Relaxed structures from a DFT study of the reaction N-Hf(NH2)2(NMe2)* + NH3 → N-Hf(NH2)3* + HNMe2 (co-reactant's ligand exchange; following N-H* + Hf(NMe2)4 → N-Hf(NMe2)3* + HNMe2 and then N-Hf(NMe2)3* + NH3 → N-Hf(NH2)(NMe2)2* + HNMe2 and then N-Hf(NH2)(NMe2)2* + NH3 → N-Hf(NH2)2(NMe2)* + HNMe2; the grafted Hf is bonded to one N, one NH and one NH2 of the surface) on β-Si3N4(0001) with 6.0 NH2 and 6.0 NH per nm²

They can include metastable forms and reference structures, such as a clean host or a free molecule. Learned potentials proposed many of the starting structures, and made any amorphous part.

A slab (C4H58HfN72Si45), relaxed in r2SCAN+rVV10 with the first 60 atoms held:
180
Lattice="13.1581 0 0 -6.5791 11.3953 0 0 0 25" pbc="T T F"
H 10.907 0.976 6
H 6.859 1.361 6
H 1.971 1.461 6
H 4.328 4.775 6
H 0.28 5.159 6
H 8.55 5.26 6
H -2.251 8.573 6
H 6.859 8.958 6
H 1.971 9.058 6
H 4.546 1.866 6.36
H -0.657 2.727 6.36
H 9.269 3.005 6.359
H -2.033 5.664 6.36
H 5.922 6.525 6.36
H 2.689 6.803 6.359
H 4.546 9.463 6.36
H -0.657 10.323 6.36
H -3.89 10.602 6.359
N 8.772 0 7.197
Si 10.487 0.212 7.197
Si 7.731 1.379 7.197
Si 1.52 2.207 7.197
N -0.203 2.392 7.197
N 4.609 2.426 7.197
N 8.752 2.779 7.197
N 2.193 3.798 7.197
Si 3.908 4.011 7.197
Si 1.152 5.177 7.197
Si 8.099 6.006 7.197
N -1.97 6.225 7.197
N 6.376 6.191 7.197
N 2.173 6.577 7.197
N -4.386 7.597 7.197
Si -2.672 7.809 7.197
Si 7.731 8.975 7.197
Si 1.52 9.804 7.197
N -0.203 9.989 7.197
N 4.609 10.023 7.197
N -4.406 10.375 7.197
N 4.386 0 8.649
N 10.985 1.02 8.649
N 1.97 1.372 8.649
N 6.783 1.406 8.649
Si 5.059 1.591 8.649
Si -1.152 2.42 8.649
Si 9.251 3.586 8.649
N -2.193 3.799 8.649
N 4.406 4.818 8.649
N 0.203 5.205 8.649
N 8.549 5.171 8.649
Si -1.52 5.389 8.649
Si 5.427 6.218 8.649
Si 2.672 7.384 8.649
N 4.386 7.597 8.649
N -2.173 8.617 8.649
N 1.97 8.969 8.649
N 6.782 9.003 8.649
Si 5.059 9.188 8.649
Si -1.152 10.017 8.649
Si -3.908 11.183 8.649
Si 10.491 0.198 10.099
Si 7.74 1.389 10.101
Si 1.508 2.213 10.091
N -0.217 2.389 10.09
N 4.614 2.414 10.098
N 8.757 2.795 10.096
N 2.193 3.801 10.133
Si 3.913 4.004 10.103
Si 1.158 5.193 10.108
Si 8.085 6.009 10.101
N -1.957 6.211 10.099
N 6.36 6.192 10.093
N 2.18 6.593 10.098
N -4.386 7.599 10.129
Si -2.664 7.796 10.103
Si 7.737 8.987 10.103
Si 1.507 9.803 10.102
N -0.218 9.987 10.094
N 4.619 10.01 10.095
N -4.397 10.389 10.096
N 2.192 11.394 10.126
N 10.979 1.006 11.549
N 1.97 1.379 11.54
Si -1.175 2.407 11.54
N 6.797 1.408 11.555
Si 5.078 1.581 11.55
Si 9.245 3.61 11.555
N -2.194 3.802 11.65
N 4.403 4.81 11.552
N 0.222 5.21 11.563
N 8.537 5.184 11.556
Si -1.494 5.388 11.565
Si 5.416 6.213 11.555
Si 2.664 7.399 11.565
N -2.169 8.6 11.557
N 1.953 8.976 11.558
N 6.799 9.026 11.56
Si 5.077 9.189 11.561
Si -1.159 9.999 11.555
Si -3.905 11.194 11.555
N -2.188 11.39 11.648
N 4.385 7.602 11.654
N -0.162 2.399 12.911
N 4.572 2.46 12.924
N 8.741 2.739 12.937
N 6.433 6.239 12.927
N -1.995 6.258 12.949
N 2.161 6.53 12.949
N -0.153 10.011 12.937
N 4.57 10.064 12.94
Si 10.479 0.239 13.023
Si 7.729 1.367 13.014
Si 1.529 2.225 12.969
Si 3.923 4.041 13.031
Si 8.127 6.022 13.018
Si -2.67 7.827 13.027
Si 7.727 8.975 13.026
Si 1.543 9.806 13.023
N -4.412 10.351 12.953
Si 1.128 5.169 13.056
N 8.769 0.003 13.177
N 2.211 3.794 13.199
N -4.377 7.614 13.182
H 9.501 2.686 13.617
H -0.519 3.059 13.6
H 2.907 6.49 13.644
H 6.091 6.915 13.61
H 4.161 9.433 13.628
H -3.663 10.301 13.642
H -0.537 10.625 13.65
H -2.382 5.631 13.652
H 4.67 1.915 13.769
N 10.867 1.148 14.429
N 4.378 4.926 14.424
N 8.688 5.194 14.427
N -2.235 8.735 14.438
N 6.729 8.9 14.433
N 2.109 8.987 14.429
N 6.744 1.354 14.455
N 0.297 4.957 14.522
H 5.348 5.196 14.493
N 1.779 1.516 14.557
H 8.391 4.239 14.562
H 1.82 8.033 14.583
H -1.246 8.854 14.607
H 6.056 9.637 14.583
H 1.248 0.658 14.671
H 11.8 1.432 14.695
H 6.381 2.255 14.741
H 2.741 1.293 14.79
H -0.438 5.611 14.761
H 7.225 0.934 15.24
H 10.321 0.909 15.243
H 4.037 4.49 15.284
H 8.63 5.725 15.284
H -2.696 8.405 15.276
H 7.209 8.656 15.288
H 2.113 9.52 15.286
Hf 1.175 3.602 15.901
H 1.121 6.742 16.249
H 3.727 2.358 16.378
N 3.114 3.139 16.576
H -1.688 3.972 16.646
N -0.297 2.397 16.679
H 12.268 0.371 16.903
H 10.751 2.375 16.871
H 0.857 0.671 16.993
C -1.537 3.001 17.122
C -0.121 1.082 17.252
C 1.214 6.429 17.289
H 3.507 3.632 17.369
N 1.051 4.999 17.399
H 2.195 6.771 17.66
H 0.45 6.965 17.878
H -1.552 3.154 18.213
H -0.186 1.104 18.352
C 1.105 4.583 18.783
H 0.942 3.506 18.871
H 2.082 4.808 19.246
H 0.342 5.095 19.389

A slab (C2H54HfN72Si45), relaxed in r2SCAN+rVV10 with the first 60 atoms held:
174
Lattice="13.1581 0 0 -6.5791 11.3953 0 0 0 25" pbc="T T F"
H 10.907 0.976 6
H 6.859 1.361 6
H 1.971 1.461 6
H 4.328 4.775 6
H 0.28 5.159 6
H 8.55 5.26 6
H -2.251 8.573 6
H 6.859 8.958 6
H 1.971 9.058 6
H 4.546 1.866 6.36
H -0.657 2.727 6.36
H 9.269 3.005 6.359
H -2.033 5.664 6.36
H 5.922 6.525 6.36
H 2.689 6.803 6.359
H 4.546 9.463 6.36
H -0.657 10.323 6.36
H -3.89 10.602 6.359
N 8.772 0 7.197
Si 10.487 0.212 7.197
Si 7.731 1.379 7.197
Si 1.52 2.207 7.197
N -0.203 2.392 7.197
N 4.609 2.426 7.197
N 8.752 2.779 7.197
N 2.193 3.798 7.197
Si 3.908 4.011 7.197
Si 1.152 5.177 7.197
Si 8.099 6.006 7.197
N -1.97 6.225 7.197
N 6.376 6.191 7.197
N 2.173 6.577 7.197
N -4.386 7.597 7.197
Si -2.672 7.809 7.197
Si 7.731 8.975 7.197
Si 1.52 9.804 7.197
N -0.203 9.989 7.197
N 4.609 10.023 7.197
N -4.406 10.375 7.197
N 4.386 0 8.649
N 10.985 1.02 8.649
N 1.97 1.372 8.649
N 6.783 1.406 8.649
Si 5.059 1.591 8.649
Si -1.152 2.42 8.649
Si 9.251 3.586 8.649
N -2.193 3.799 8.649
N 4.406 4.818 8.649
N 0.203 5.205 8.649
N 8.549 5.171 8.649
Si -1.52 5.389 8.649
Si 5.427 6.218 8.649
Si 2.672 7.384 8.649
N 4.386 7.597 8.649
N -2.173 8.617 8.649
N 1.97 8.969 8.649
N 6.782 9.003 8.649
Si 5.059 9.188 8.649
Si -1.152 10.017 8.649
Si -3.908 11.183 8.649
Si 10.491 0.198 10.101
Si 7.74 1.388 10.1
Si 1.508 2.213 10.09
N -0.217 2.388 10.091
N 4.613 2.414 10.097
N 8.757 2.794 10.095
N 2.192 3.801 10.135
Si 3.913 4.004 10.102
Si 1.157 5.193 10.109
Si 8.085 6.009 10.101
N -1.957 6.21 10.1
N 6.36 6.193 10.092
N 2.18 6.593 10.097
N -4.386 7.599 10.129
Si -2.664 7.795 10.103
Si 7.737 8.988 10.103
Si 1.508 9.803 10.102
N -0.217 9.987 10.094
N 4.619 10.011 10.095
N -4.397 10.389 10.096
N 2.193 11.394 10.124
N 1.974 1.381 11.539
Si 5.077 1.581 11.549
Si -1.172 2.404 11.544
N 4.401 4.813 11.55
N 10.977 1.006 11.552
N 6.795 1.406 11.553
Si 9.245 3.609 11.555
N 0.223 5.209 11.566
N 8.539 5.184 11.554
Si -1.494 5.386 11.567
Si 5.416 6.215 11.553
Si 2.665 7.4 11.564
N -2.169 8.6 11.557
N 1.952 8.975 11.557
N 6.799 9.028 11.56
Si 5.077 9.192 11.562
Si -1.159 9.999 11.553
Si -3.904 11.194 11.555
N -2.188 11.389 11.647
N -2.192 3.799 11.654
N 4.385 7.605 11.653
N -0.155 2.388 12.915
N 4.572 2.463 12.922
N 8.737 2.739 12.936
N 6.436 6.243 12.922
N 2.163 6.53 12.947
N -0.156 10.008 12.937
N 4.57 10.066 12.943
Si 10.475 0.241 13.028
Si 7.727 1.365 13.011
Si 1.537 2.224 12.969
Si 3.928 4.045 13.032
Si 8.128 6.023 13.015
N -1.995 6.257 12.951
Si -2.668 7.826 13.027
Si 7.728 8.975 13.025
Si 1.54 9.803 13.023
N -4.411 10.352 12.953
Si 1.128 5.172 13.061
N 8.764 0 13.174
N 2.214 3.796 13.211
N -4.375 7.614 13.182
H 9.498 2.681 13.613
H -0.52 3.033 13.615
H -2.391 5.63 13.65
H 2.907 6.496 13.644
H 6.093 6.916 13.606
H 4.159 9.433 13.628
H -3.66 10.299 13.64
H -0.542 10.619 13.651
H 4.702 1.93 13.771
N 10.84 1.151 14.436
N 4.392 4.934 14.416
N 8.686 5.194 14.424
N -2.235 8.735 14.439
N 6.729 8.899 14.431
N 2.101 8.984 14.433
N 6.742 1.356 14.454
N 0.305 4.961 14.528
H 5.364 5.2 14.476
N 1.818 1.515 14.556
H 8.391 4.238 14.558
H 1.805 8.034 14.599
H -1.245 8.851 14.608
H 6.048 9.629 14.577
H 1.306 0.645 14.672
H 11.748 1.472 14.741
H 2.789 1.308 14.763
H 6.401 2.261 14.752
H -0.468 5.573 14.752
H 7.213 0.915 15.234
H 10.252 0.959 15.233
H 4.052 4.501 15.28
H 8.633 5.725 15.282
H -2.695 8.399 15.275
H 7.203 8.649 15.287
H 2.119 9.527 15.284
Hf 1.189 3.582 15.882
H 3.745 2.424 16.428
H 0.642 6.69 16.399
N -0.22 2.234 16.541
H -0.097 1.232 16.596
N 3.15 3.231 16.565
H -0.957 2.498 17.182
H 3.501 3.726 17.376
N 0.882 4.883 17.433
C 0.702 6.317 17.422
H 1.534 6.836 17.925
H -0.219 6.612 17.953
H 1.11 3.316 18.814
C 0.978 4.399 18.794
H 1.828 4.852 19.33
H 0.072 4.64 19.373

A slab (C2H54HfN72Si45), relaxed in r2SCAN+rVV10 with the first 60 atoms held:
174
Lattice="13.1581 0 0 -6.5791 11.3953 0 0 0 25" pbc="T T F"
H 10.907 0.976 6
H 6.859 1.361 6
H 1.971 1.461 6
H 4.328 4.775 6
H 0.28 5.159 6
H 8.55 5.26 6
H -2.251 8.573 6
H 6.859 8.958 6
H 1.971 9.058 6
H 4.546 1.866 6.36
H -0.657 2.727 6.36
H 9.269 3.005 6.359
H -2.033 5.664 6.36
H 5.922 6.525 6.36
H 2.689 6.803 6.359
H 4.546 9.463 6.36
H -0.657 10.323 6.36
H -3.89 10.602 6.359
N 8.772 0 7.197
Si 10.487 0.212 7.197
Si 7.731 1.379 7.197
Si 1.52 2.207 7.197
N -0.203 2.392 7.197
N 4.609 2.426 7.197
N 8.752 2.779 7.197
N 2.193 3.798 7.197
Si 3.908 4.011 7.197
Si 1.152 5.177 7.197
Si 8.099 6.006 7.197
N -1.97 6.225 7.197
N 6.376 6.191 7.197
N 2.173 6.577 7.197
N -4.386 7.597 7.197
Si -2.672 7.809 7.197
Si 7.731 8.975 7.197
Si 1.52 9.804 7.197
N -0.203 9.989 7.197
N 4.609 10.023 7.197
N -4.406 10.375 7.197
N 4.386 0 8.649
N 10.985 1.02 8.649
N 1.97 1.372 8.649
N 6.783 1.406 8.649
Si 5.059 1.591 8.649
Si -1.152 2.42 8.649
Si 9.251 3.586 8.649
N -2.193 3.799 8.649
N 4.406 4.818 8.649
N 0.203 5.205 8.649
N 8.549 5.171 8.649
Si -1.52 5.389 8.649
Si 5.427 6.218 8.649
Si 2.672 7.384 8.649
N 4.386 7.597 8.649
N -2.173 8.617 8.649
N 1.97 8.969 8.649
N 6.782 9.003 8.649
Si 5.059 9.188 8.649
Si -1.152 10.017 8.649
Si -3.908 11.183 8.649
N 8.772 -0.001 10.126
Si 10.491 0.198 10.1
Si 7.74 1.389 10.101
Si 1.507 2.214 10.089
N -0.217 2.389 10.09
N 4.615 2.414 10.098
N 8.757 2.795 10.096
N 2.193 3.801 10.138
Si 3.914 4.004 10.104
Si 1.158 5.194 10.108
Si 8.085 6.008 10.102
N -1.957 6.211 10.099
N 6.359 6.189 10.094
N 2.181 6.593 10.097
N -4.386 7.598 10.129
Si -2.664 7.795 10.103
Si 7.738 8.987 10.103
Si 1.508 9.804 10.102
N -0.217 9.987 10.093
N 4.619 10.011 10.095
N -4.397 10.389 10.095
N 1.974 1.38 11.535
Si -1.174 2.406 11.543
N 10.979 1.005 11.552
N 6.797 1.409 11.556
Si 5.078 1.58 11.551
Si 9.245 3.609 11.556
N 4.399 4.811 11.557
N 0.223 5.21 11.562
N 8.536 5.183 11.556
Si -1.495 5.387 11.565
Si 5.415 6.214 11.556
Si 2.666 7.401 11.562
N -2.17 8.6 11.556
N 1.954 8.976 11.557
N 6.799 9.026 11.56
Si 5.078 9.191 11.56
Si -1.159 9.998 11.553
Si -3.903 11.193 11.553
N -2.187 11.389 11.646
N -2.193 3.8 11.651
N 4.386 7.604 11.652
N -0.158 2.395 12.913
N 4.562 2.457 12.922
N 8.741 2.737 12.938
N 6.434 6.243 12.926
N -1.997 6.259 12.946
N 2.166 6.529 12.942
N -0.153 10.01 12.935
N 4.571 10.063 12.941
N -4.41 10.35 12.949
Si 10.48 0.239 13.028
Si 7.729 1.365 13.016
Si 1.532 2.219 12.964
Si 3.923 4.04 13.037
Si 8.127 6.022 13.019
Si -2.671 7.826 13.026
Si 7.727 8.975 13.026
Si 1.542 9.803 13.025
Si 1.121 5.182 13.059
N 8.77 0 13.181
N 2.204 3.795 13.234
N -4.378 7.613 13.182
H 9.501 2.685 13.618
H -0.517 3.044 13.613
H 6.094 6.923 13.606
H 4.168 9.431 13.631
H -3.662 10.3 13.639
H -0.536 10.626 13.647
H -2.372 5.632 13.656
H 2.899 6.505 13.651
H 4.665 1.92 13.772
N 10.868 1.147 14.433
N 4.398 4.92 14.426
N 8.683 5.194 14.429
N -2.233 8.734 14.436
N 6.73 8.901 14.433
N 2.098 8.982 14.435
N 6.741 1.348 14.454
N 1.813 1.5 14.543
N 0.292 4.983 14.52
H 5.367 5.202 14.465
H 8.387 4.239 14.565
H 1.799 8.034 14.608
H -1.244 8.858 14.601
H 6.059 9.64 14.586
H 1.27 0.652 14.674
H 2.779 1.267 14.741
H 11.794 1.449 14.708
H 6.367 2.243 14.746
H -0.425 5.652 14.767
H 7.216 0.923 15.239
H 10.309 0.926 15.244
H 4.103 4.461 15.287
H 8.618 5.726 15.285
H -2.692 8.405 15.276
H 7.208 8.65 15.287
H 2.124 9.528 15.283
Hf 1.295 3.614 15.816
H 3.637 2.123 16.537
H -1.578 4.108 16.457
N -0.258 2.477 16.553
N 3.168 3.019 16.582
H 10.801 2.565 16.811
H 0.817 0.714 16.943
H 12.212 0.515 16.968
C -1.452 3.167 16.996
H 0.987 6.021 17.106
C -0.12 1.202 17.22
N 1.378 5.098 17.229
H 3.663 3.583 17.262
H -1.422 3.396 18.073
H 1.726 5.016 18.174
H -0.119 1.309 18.317

A slab (C2H54HfN72Si45), relaxed in r2SCAN+rVV10 with the first 60 atoms held:
174
Lattice="13.1581 0 0 -6.5791 11.3953 0 0 0 25" pbc="T T F"
H 10.907 0.976 6
H 6.859 1.361 6
H 1.971 1.461 6
H 4.328 4.775 6
H 0.28 5.159 6
H 8.55 5.26 6
H -2.251 8.573 6
H 6.859 8.958 6
H 1.971 9.058 6
H 4.546 1.866 6.36
H -0.657 2.727 6.36
H 9.269 3.005 6.359
H -2.033 5.664 6.36
H 5.922 6.525 6.36
H 2.689 6.803 6.359
H 4.546 9.463 6.36
H -0.657 10.323 6.36
H -3.89 10.602 6.359
N 8.772 0 7.197
Si 10.487 0.212 7.197
Si 7.731 1.379 7.197
Si 1.52 2.207 7.197
N -0.203 2.392 7.197
N 4.609 2.426 7.197
N 8.752 2.779 7.197
N 2.193 3.798 7.197
Si 3.908 4.011 7.197
Si 1.152 5.177 7.197
Si 8.099 6.006 7.197
N -1.97 6.225 7.197
N 6.376 6.191 7.197
N 2.173 6.577 7.197
N -4.386 7.597 7.197
Si -2.672 7.809 7.197
Si 7.731 8.975 7.197
Si 1.52 9.804 7.197
N -0.203 9.989 7.197
N 4.609 10.023 7.197
N -4.406 10.375 7.197
N 4.386 0 8.649
N 10.985 1.02 8.649
N 1.97 1.372 8.649
N 6.783 1.406 8.649
Si 5.059 1.591 8.649
Si -1.152 2.42 8.649
Si 9.251 3.586 8.649
N -2.193 3.799 8.649
N 4.406 4.818 8.649
N 0.203 5.205 8.649
N 8.549 5.171 8.649
Si -1.52 5.389 8.649
Si 5.427 6.218 8.649
Si 2.672 7.384 8.649
N 4.386 7.597 8.649
N -2.173 8.617 8.649
N 1.97 8.969 8.649
N 6.782 9.003 8.649
Si 5.059 9.188 8.649
Si -1.152 10.017 8.649
Si -3.908 11.183 8.649
N 8.771 -0.001 10.125
Si 10.491 0.198 10.1
Si 7.74 1.389 10.101
Si 1.507 2.214 10.089
N -0.217 2.389 10.09
N 4.614 2.414 10.098
N 8.757 2.795 10.096
N 2.193 3.801 10.138
Si 3.914 4.004 10.104
Si 1.158 5.194 10.108
Si 8.085 6.008 10.102
N -1.958 6.211 10.099
N 6.359 6.19 10.094
N 2.181 6.593 10.097
N -4.386 7.598 10.129
Si -2.664 7.795 10.103
Si 7.737 8.987 10.103
Si 1.508 9.804 10.102
N -0.217 9.987 10.093
N 4.619 10.011 10.095
N -4.397 10.389 10.095
N 1.974 1.38 11.535
Si -1.173 2.406 11.542
N 10.979 1.006 11.551
N 6.797 1.409 11.556
Si 5.078 1.58 11.55
Si 9.245 3.609 11.556
N 4.399 4.81 11.557
N 0.223 5.21 11.562
N 8.536 5.183 11.556
Si -1.495 5.387 11.565
Si 5.415 6.214 11.556
Si 2.666 7.401 11.562
N -2.17 8.6 11.556
N 1.954 8.976 11.557
N 6.799 9.026 11.56
Si 5.077 9.191 11.56
Si -1.158 9.998 11.554
Si -3.903 11.193 11.554
N -2.187 11.388 11.647
N -2.193 3.8 11.651
N 4.386 7.604 11.652
N -0.158 2.395 12.912
N 4.562 2.457 12.922
N 8.742 2.737 12.938
N 6.433 6.242 12.926
N -1.997 6.258 12.947
N 2.166 6.53 12.943
N -0.153 10.01 12.936
N 4.571 10.064 12.94
N -4.411 10.35 12.95
Si 10.481 0.239 13.027
Si 7.729 1.365 13.015
Si 1.532 2.219 12.965
Si 3.923 4.04 13.037
Si 8.127 6.022 13.019
Si -2.671 7.826 13.026
Si 7.727 8.975 13.026
Si 1.542 9.803 13.025
Si 1.121 5.182 13.059
N 8.77 0.001 13.18
N 2.204 3.795 13.233
N -4.378 7.613 13.182
H 9.501 2.685 13.618
H -0.518 3.041 13.613
H 6.093 6.922 13.606
H 4.167 9.431 13.63
H -3.662 10.3 13.64
H -0.535 10.627 13.647
H -2.374 5.63 13.655
H 2.898 6.506 13.652
H 4.666 1.919 13.772
N 10.867 1.147 14.433
N 4.397 4.918 14.427
N 8.683 5.193 14.428
N -2.234 8.733 14.437
N 6.73 8.901 14.433
N 2.101 8.983 14.434
N 6.741 1.35 14.453
N 1.812 1.501 14.544
N 0.289 4.982 14.519
H 5.366 5.2 14.467
H 8.388 4.237 14.564
H 1.803 8.035 14.61
H -1.244 8.858 14.601
H 6.059 9.64 14.586
H 1.27 0.652 14.675
H 2.778 1.272 14.744
H 11.793 1.448 14.709
H 6.367 2.245 14.742
H -0.428 5.652 14.763
H 7.217 0.926 15.24
H 10.307 0.927 15.243
H 4.099 4.461 15.288
H 8.621 5.724 15.286
H -2.691 8.401 15.276
H 7.207 8.649 15.287
H 2.134 9.53 15.282
Hf 1.29 3.616 15.818
H -1.594 4.101 16.442
H 3.637 2.132 16.537
N -0.265 2.478 16.551
N 3.162 3.025 16.588
H 10.795 2.557 16.813
H 0.814 0.72 16.949
H 12.21 0.516 16.973
C -1.462 3.166 16.99
H 0.963 6.019 17.104
C -0.124 1.206 17.224
N 1.368 5.102 17.228
H 3.656 3.588 17.268
H -1.431 3.407 18.064
H 1.719 5.028 18.173
H -0.124 1.317 18.32

A slab (C2H54HfN72Si45), relaxed in r2SCAN+rVV10 with the first 60 atoms held:
174
Lattice="13.1581 0 0 -6.5791 11.3953 0 0 0 25" pbc="T T F"
H 10.907 0.976 6
H 6.859 1.361 6
H 1.971 1.461 6
H 4.328 4.775 6
H 0.28 5.159 6
H 8.55 5.26 6
H -2.251 8.573 6
H 6.859 8.958 6
H 1.971 9.058 6
H 4.546 1.866 6.36
H -0.657 2.727 6.36
H 9.268 3.005 6.359
H -2.033 5.664 6.36
H 5.922 6.525 6.36
H 2.69 6.803 6.359
H 4.546 9.463 6.36
H -0.657 10.323 6.36
H -3.89 10.602 6.359
N 8.772 0 7.197
Si 10.487 0.212 7.197
Si 7.731 1.378 7.197
Si 1.52 2.207 7.197
N -0.203 2.392 7.197
N 4.609 2.426 7.197
N 8.752 2.779 7.197
N 2.193 3.798 7.197
Si 3.908 4.011 7.197
Si 1.152 5.177 7.197
Si 8.099 6.006 7.197
N -1.97 6.225 7.197
N 6.376 6.19 7.197
N 2.173 6.577 7.197
N -4.386 7.597 7.197
Si -2.672 7.809 7.197
Si 7.731 8.975 7.197
Si 1.52 9.804 7.197
N -0.203 9.989 7.197
N 4.609 10.023 7.197
N -4.406 10.375 7.197
N 4.386 0 8.649
N 10.985 1.02 8.649
N 1.97 1.372 8.649
N 6.782 1.406 8.649
Si 5.059 1.591 8.649
Si -1.152 2.42 8.649
Si 9.251 3.586 8.649
N -2.193 3.798 8.649
N 4.406 4.818 8.649
N 0.203 5.205 8.649
N 8.549 5.171 8.649
Si -1.52 5.39 8.649
Si 5.427 6.218 8.649
Si 2.672 7.384 8.649
N 4.386 7.597 8.649
N -2.173 8.617 8.649
N 1.97 8.969 8.649
N 6.782 9.003 8.649
Si 5.059 9.188 8.649
Si -1.152 10.017 8.649
Si -3.908 11.183 8.649
Si 10.491 0.199 10.101
Si 7.74 1.388 10.1
Si 1.508 2.213 10.091
N -0.217 2.388 10.092
N 4.613 2.414 10.098
N 8.757 2.795 10.096
N 2.192 3.801 10.135
Si 3.913 4.004 10.102
Si 1.157 5.193 10.109
Si 8.085 6.009 10.101
N -1.957 6.211 10.1
N 6.36 6.193 10.093
N 2.18 6.593 10.097
N -4.386 7.599 10.129
Si -2.664 7.795 10.104
Si 7.737 8.988 10.104
Si 1.508 9.803 10.102
N -0.217 9.987 10.094
N 4.619 10.011 10.096
N -4.397 10.389 10.096
N 2.192 11.394 10.125
N 1.973 1.381 11.539
Si 5.077 1.581 11.55
Si -1.172 2.404 11.544
N 10.977 1.006 11.553
N 6.795 1.407 11.554
Si 9.245 3.609 11.555
N 4.401 4.813 11.55
N 0.223 5.209 11.566
N 8.539 5.184 11.555
Si -1.494 5.387 11.567
Si 5.415 6.215 11.554
Si 2.665 7.4 11.564
N -2.169 8.6 11.557
N 1.952 8.975 11.558
N 6.798 9.028 11.561
Si 5.076 9.192 11.562
Si -1.16 9.999 11.554
Si -3.905 11.194 11.556
N -2.188 11.389 11.648
N -2.192 3.799 11.654
N 4.385 7.605 11.654
N -0.156 2.39 12.916
N 4.572 2.463 12.923
N 8.737 2.739 12.936
N 6.436 6.243 12.922
N 2.163 6.53 12.947
N -0.156 10.008 12.937
N 4.569 10.066 12.943
Si 10.475 0.24 13.028
Si 7.727 1.365 13.012
Si 1.536 2.225 12.97
Si 3.928 4.045 13.032
Si 8.128 6.024 13.016
N -1.996 6.257 12.951
Si -2.668 7.827 13.027
Si 7.728 8.975 13.026
Si 1.539 9.803 13.023
N -4.412 10.352 12.954
Si 1.128 5.172 13.06
N 8.764 0 13.175
N 2.214 3.796 13.211
N -4.376 7.614 13.182
H 9.498 2.681 13.614
H -0.519 3.039 13.613
H -2.392 5.63 13.649
H 2.908 6.493 13.643
H 6.093 6.917 13.606
H 4.157 9.433 13.629
H -3.659 10.298 13.64
H -0.541 10.62 13.65
H 4.702 1.93 13.772
N 10.841 1.151 14.436
N 4.391 4.935 14.416
N 8.686 5.194 14.424
N -2.236 8.738 14.438
N 6.728 8.899 14.431
N 2.101 8.983 14.432
N 6.743 1.357 14.455
N 0.304 4.96 14.526
H 5.363 5.202 14.475
N 1.816 1.515 14.557
H 8.39 4.239 14.558
H 1.807 8.032 14.594
H -1.246 8.855 14.607
H 6.047 9.629 14.575
H 1.307 0.644 14.673
H 11.751 1.475 14.734
H -0.472 5.57 14.748
H 2.787 1.311 14.766
H 6.402 2.263 14.753
H 7.215 0.917 15.235
H 10.259 0.956 15.236
H 4.052 4.501 15.28
H 8.632 5.725 15.282
H -2.696 8.404 15.275
H 7.202 8.651 15.288
H 2.114 9.523 15.285
Hf 1.188 3.587 15.885
H 3.741 2.421 16.43
H 0.649 6.697 16.378
H -0.106 1.243 16.603
N -0.221 2.246 16.555
N 3.15 3.231 16.565
H -0.961 2.511 17.191
H 3.504 3.727 17.374
N 0.895 4.9 17.427
C 0.731 6.336 17.403
H 1.581 6.852 17.878
H -0.173 6.647 17.953
H 1.118 3.345 18.822
C 1.006 4.429 18.792
H 1.875 4.871 19.307
H 0.116 4.696 19.384
